Crystal record: CsLaSeTe (Pmm2)

CsLaSeTe was derived from CsScSeTe (Pmm2; itself a randomly generated crystal) by replacing Sc by Bi, then replacing Bi by La.

Structure relaxed by PBE in the program GPAW. Also run on that structure: the hybrid PBE0 (VASP) and LAK (VASP). Relaxed separately: the machine-learned potential PET-MAD-S 1.6.

Computing times, on virtual CPUs of a shared server
Method | k-points | One run
PBE (GPAW) | 6×6×4 | 3.9 min on 2 CPUs
LAK (VASP) | 6×6×4 | not given
PBE0 (VASP) | 4×4×2 | not given
PET-MAD-S 1.6 | n/a | under 1 s on 1 CPU
One run is the wall time to compute the 4-atom cell from scratch, at fixed geometry with those k-points, plus any analysis of its bands, orbitals and charges, which differs between methods.

A machine-learned potential finds that this structure, once disturbed, distorts and gains at least 250 meV per atom. Spin-orbit coupling is left out of the properties listed below, though the crystal holds Te.

{"space_group": "Pmm2 (No. 25)", "abc_angstrom": [4.82, 5.115, 8.74], "angles": [90, 90, 90], "sites": [["La", "1a", 0, 0, 0.9952], ["Se", "1c", 0.5, 0, 0.8122], ["Te", "1b", 0, 0.5, 0.1968], ["Cs", "1d", 0.5, 0.5, 0.5257]]}

Cs has 2 Se at 3.58 and 2 Te at 3.75 Å; La has 2 Se at 2.89 and 2 Te at 3.11 Å.

At 0 K, PET-MAD-S 1.6 finds almost no stiffness against one strain.

Property | Method and value
Band gap (eV) | PBE gives 1.81, PBE0 gives 3.33, LAK gives 1.97
Formation energy (eV/atom) | PBE gives −1.391, PET-MAD-S 1.6 gives −1.616
Volume per atom (Å³) | PBE gives 53.87, PET-MAD-S 1.6 gives 52.64
Harmonic-mean electron mass (m_e) | PBE gives 0.612

In PBE the gap is direct; the valence edge is mainly Te p; the conduction edge is mainly La f.